Relaxed structures: Fm-3m Pt(110) on P63/mmc YSF(0001)

5 cells of Pt(110) on 4 of YSF(0001), with [001] along [1-210]; the film is strained by +2.3% and +0.2% in the plane and −1.3% along its normal. The learned potential PET-MAD placed the film on the substrate, for up to three pairs of terminations. DFT then relaxed up to 6 Å on each side of the interface, with the rest of the substrate held and the rest of the film rigid, and the same atoms of each slab alone.

The interface (F24Pt45S24Y24), relaxed in r2SCAN+rVV10:
117
Lattice="2.0133 3.4872 0 -12.0799 6.9743 0 0 0 51.2" pbc="T T F"
F -0.244 0.143 6.725
F -4.237 2.468 6.653
F -6.283 3.63 6.725
F -10.277 5.955 6.653
Y -4.265 4.778 7.027
Y -10.305 8.265 7.027
S -4.038 4.656 9.537
S -10.078 8.143 9.537
S 0.027 4.632 9.596
S -6.013 8.119 9.596
Y -1.958 3.451 10.97
Y -7.998 6.939 10.97
Y 1.96 3.517 11.053
Y -4.08 7.004 11.053
S -4.027 2.325 12.456
S 0 2.325 12.456
S -10.067 5.812 12.456
S -6.04 5.812 12.456
F 0 0 15.19
F -2.013 1.162 15.19
Y -4.027 2.325 15.19
Y 0 2.325 15.19
F -6.04 3.487 15.19
F -2.013 3.487 15.19
F -8.053 4.65 15.19
F -4.027 4.65 15.19
Y -10.067 5.812 15.19
Y -6.04 5.812 15.19
F -8.053 6.974 15.19
F -10.067 8.137 15.19
S -4.027 2.325 17.925
S 0 2.325 17.925
S -10.067 5.812 17.925
S -6.04 5.812 17.925
Y 0 0 19.367
Y -6.04 3.487 19.367
Y -2.013 3.487 19.367
Y -8.053 6.974 19.367
S -2.013 1.162 20.81
S -8.053 4.65 20.81
S -4.027 4.65 20.81
S -10.067 8.137 20.81
F 0 0 23.544
Y -2.013 1.162 23.544
F -4.027 2.325 23.544
F 0 2.325 23.544
F -6.04 3.487 23.544
F -2.013 3.487 23.544
Y -8.053 4.65 23.544
Y -4.027 4.65 23.544
F -10.067 5.812 23.544
F -6.04 5.812 23.544
F -8.053 6.974 23.544
Y -10.067 8.137 23.544
S -6.099 8.141 26.237
S -4.011 4.615 26.279
S -0.043 4.638 26.294
S -10.112 8.131 26.318
Y -1.99 3.436 27.75
Y -8.052 6.942 27.667
Y -4.1 6.991 27.674
Y 1.924 3.502 27.816
S -6.073 5.811 29.088
S -0.053 2.318 29.216
S -2.089 5.813 29.185
S -8.039 9.255 29.192
F -2.442 3.625 31.716
F -4.596 4.839 31.691
Y -2.536 5.941 31.716
F -7.491 6.54 31.696
F -9.613 7.802 31.722
Y -7.558 8.874 31.694
Pt -0.113 2.023 33.912
Pt -2.491 3.388 33.91
Pt -4.946 4.809 33.917
Pt -7.364 6.203 33.92
Pt -9.822 7.618 33.906
Pt -2.717 5.846 35.04
Pt -7.583 8.652 35.038
Pt -0.288 4.446 35.068
Pt -5.148 7.252 35.075
Pt -10.007 10.056 35.066
Pt -2.537 3.403 36.481
Pt -4.954 4.802 36.492
Pt -7.372 6.196 36.494
Pt -9.792 7.588 36.479
Pt -0.118 2.019 36.554
Pt -2.748 5.847 37.85
Pt -7.572 8.63 37.849
Pt -0.336 4.458 37.86
Pt -5.159 7.24 37.862
Pt -9.98 10.025 37.859
Pt -0.126 2.01 39.225
Pt -2.542 3.405 39.225
Pt -4.958 4.8 39.225
Pt -7.374 6.195 39.225
Pt -9.79 7.59 39.225
Pt -0.325 4.452 40.566
Pt -2.741 5.847 40.566
Pt -5.157 7.242 40.566
Pt -7.573 8.637 40.566
Pt -9.989 10.032 40.566
Pt -0.12 2.013 41.914
Pt -2.536 3.408 41.914
Pt -4.952 4.803 41.914
Pt -7.368 6.198 41.914
Pt -9.784 7.593 41.914
Pt -0.314 4.456 43.424
Pt -2.73 5.851 43.424
Pt -5.146 7.245 43.424
Pt -7.562 8.64 43.424
Pt -9.977 10.035 43.424
Pt -0.109 2.014 44.544
Pt -2.525 3.409 44.544
Pt -4.94 4.804 44.544
Pt -7.356 6.199 44.544
Pt -9.772 7.593 44.544

The strained slab of Fm-3m Pt(110) alone (Pt45), relaxed in r2SCAN+rVV10:
45
Lattice="2.0133 3.4872 0 -12.0799 6.9743 0 0 0 24" pbc="T T F"
Pt -0.071 1.987 6.699
Pt -2.487 3.382 6.699
Pt -4.903 4.777 6.699
Pt -7.32 6.172 6.699
Pt -9.735 7.567 6.699
Pt -0.284 4.432 7.804
Pt -2.7 5.827 7.804
Pt -5.116 7.222 7.803
Pt -7.532 8.617 7.804
Pt -9.948 10.012 7.804
Pt -0.12 2.002 9.324
Pt -2.537 3.397 9.324
Pt -4.953 4.792 9.324
Pt -7.368 6.187 9.324
Pt -9.784 7.582 9.324
Pt -0.335 4.448 10.632
Pt -2.75 5.842 10.632
Pt -5.166 7.237 10.632
Pt -7.582 8.632 10.632
Pt -9.998 10.027 10.632
Pt -0.135 2.006 12.015
Pt -2.551 3.401 12.015
Pt -4.967 4.796 12.015
Pt -7.383 6.19 12.015
Pt -9.799 7.585 12.015
Pt -0.334 4.448 13.355
Pt -2.75 5.843 13.355
Pt -5.165 7.238 13.355
Pt -7.582 8.633 13.355
Pt -9.998 10.027 13.355
Pt -0.129 2.009 14.704
Pt -2.545 3.404 14.704
Pt -4.96 4.799 14.704
Pt -7.377 6.193 14.704
Pt -9.793 7.588 14.704
Pt -0.323 4.452 16.214
Pt -2.738 5.846 16.214
Pt -5.154 7.241 16.214
Pt -7.57 8.636 16.214
Pt -9.986 10.031 16.214
Pt -0.117 2.01 17.334
Pt -2.533 3.404 17.334
Pt -4.949 4.799 17.334
Pt -7.365 6.194 17.334
Pt -9.781 7.589 17.334
